Relaxed surfaces of CuNbFO3 (P-1)

Miller indices refer to the conventional cell with roughly a = 4.8 Å, b = 5.9 Å, c = 5.0 Å, alpha = 91.7°, beta = 92.5°, gamma = 82.8°. A slab's termination, or an adsorbate's site, needn't be the most stable one. Unless it was free, the lattice is the bulk crystal's, which may come from another functional.

A (010) slab (8 Cu, 8 F, 8 Nb and 24 O atoms), relaxed in r2SCAN:
48
Lattice="4.7 0 0 -0.3633 10.1716 0 0 0 25.116" pbc="T T F"
O 1.126 4.839 7.496
O 0.945 9.925 7.496
F 3.374 2.889 7.653
F 3.192 7.975 7.653
Cu 2.3 1.271 7.99
Cu 2.118 6.357 7.99
Nb 0.146 3.913 8.709
Nb -0.035 8.998 8.709
O 3.653 0.318 9.031
O 0.94 2.21 8.958
O 3.472 5.404 9.031
O 0.758 7.296 8.958
O 0.897 4.754 10.243
O 0.715 9.84 10.243
O 3.582 2.86 10.411
O 3.401 7.946 10.411
Nb 4.47 1.203 10.546
Nb 4.288 6.289 10.546
Cu 2.373 3.718 11.623
Cu 2.192 8.803 11.624
F 1.256 2.032 11.69
F 1.074 7.118 11.691
O 3.552 0.31 11.905
O 3.37 5.396 11.905
O 1.425 4.289 13.211
O 1.243 9.375 13.211
F 3.721 2.567 13.425
F 3.539 7.653 13.426
Cu 2.603 0.882 13.492
Cu 2.422 5.967 13.493
Nb 0.507 3.397 14.57
Nb 0.325 8.482 14.57
O 1.394 1.74 14.705
O 1.213 6.825 14.705
O 3.898 4.931 14.873
O 3.716 10.017 14.873
O 1.323 4.281 16.085
O 1.142 9.367 16.085
O 4.037 2.39 16.158
O 3.855 7.475 16.158
Nb 0.13 0.687 16.407
Nb -0.051 5.773 16.407
Cu 2.677 3.328 17.126
Cu 2.495 8.414 17.126
F 1.603 1.71 17.463
F 1.421 6.796 17.463
O 3.669 4.846 17.62
O 3.487 9.932 17.62

A (101) slab (16 Cu, 16 F, 16 Nb and 48 O atoms), relaxed in r2SCAN:
96
Lattice="5.8436 0 0 1.6123 14.0066 0 0 0 29.6132" pbc="T T F"
F 4.691 4.514 7.286
F 5.497 11.517 7.286
O 5.569 6.746 8.578
O 6.375 13.749 8.578
Cu 4.204 1.466 8.949
Cu 5.01 8.469 8.949
O 5.57 2.799 9.049
Nb 5.323 4.999 8.99
O 6.377 9.802 9.049
Nb 6.129 12.003 8.99
O 2.609 2.349 9.185
O 3.415 9.353 9.185
O 1.128 4.717 9.952
O 1.934 11.721 9.952
Nb 1.193 2.599 10.267
O 3.963 4.976 10.272
Nb 1.999 9.602 10.267
O 4.769 11.979 10.272
Cu 2.493 6.14 10.643
Cu 3.299 13.143 10.643
O 0.761 0.796 10.796
O 1.567 7.799 10.796
F 3.729 0.666 10.987
F 4.535 7.67 10.987
O 5.397 2.879 11.807
O 6.204 9.882 11.807
F 2.27 2.974 11.989
F 3.076 9.977 11.989
Cu 4.372 4.461 12.183
Cu 5.178 11.464 12.183
Nb 5.042 1.107 12.44
Nb 5.848 8.11 12.44
O 6.015 6.053 12.508
O 6.822 13.057 12.508
O 2.979 5.705 12.583
O 3.785 12.708 12.583
O 0.66 0.913 13.634
O 1.466 7.917 13.634
O 3.709 1.273 13.731
O 4.515 8.276 13.731
Nb 1.566 5.883 13.774
Nb 2.373 12.887 13.774
Cu 2.247 2.507 13.995
Cu 3.053 9.51 13.995
F 4.31 4.004 14.144
F 5.116 11.007 14.144
O 1.213 4.085 14.332
O 2.019 11.088 14.332
O 5.806 6.152 15.281
O 6.612 13.155 15.282
F 2.708 6.234 15.469
F 3.514 13.237 15.47
Cu 3.965 0.727 15.618
Cu 4.771 7.731 15.618
Nb 5.452 4.354 15.84
Nb 6.258 11.357 15.84
O 2.503 1.961 15.882
O 3.309 8.964 15.883
O 5.552 2.32 15.979
O 6.358 9.324 15.979
O 4.04 4.532 17.031
O 4.846 11.535 17.031
O 1.003 4.184 17.105
O 1.809 11.187 17.105
Nb 1.17 2.127 17.173
Nb 1.977 9.13 17.173
Cu 2.647 5.776 17.43
Cu 3.453 12.779 17.43
F 3.942 0.26 17.624
F 4.748 7.263 17.624
O 0.815 0.355 17.806
O 1.621 7.358 17.806
F 2.483 2.567 18.626
F 3.289 9.571 18.626
O 5.451 2.438 18.818
O 6.257 9.441 18.818
Cu 4.525 4.098 18.97
Cu 5.331 11.101 18.97
Nb 5.02 0.635 19.346
O 3.055 5.261 19.341
Nb 5.826 7.638 19.347
O 3.861 12.264 19.341
O 5.89 5.52 19.661
O 6.696 12.523 19.661
O 3.603 0.885 20.428
O 4.409 7.888 20.428
O 0.642 0.435 20.564
Nb 1.695 5.238 20.623
O 1.448 7.438 20.564
Nb 2.501 12.241 20.623
Cu 2.008 1.768 20.664
Cu 2.814 8.771 20.665
O 1.449 3.491 21.035
O 2.255 10.494 21.035
F 2.328 5.723 22.327
F 3.133 12.727 22.327
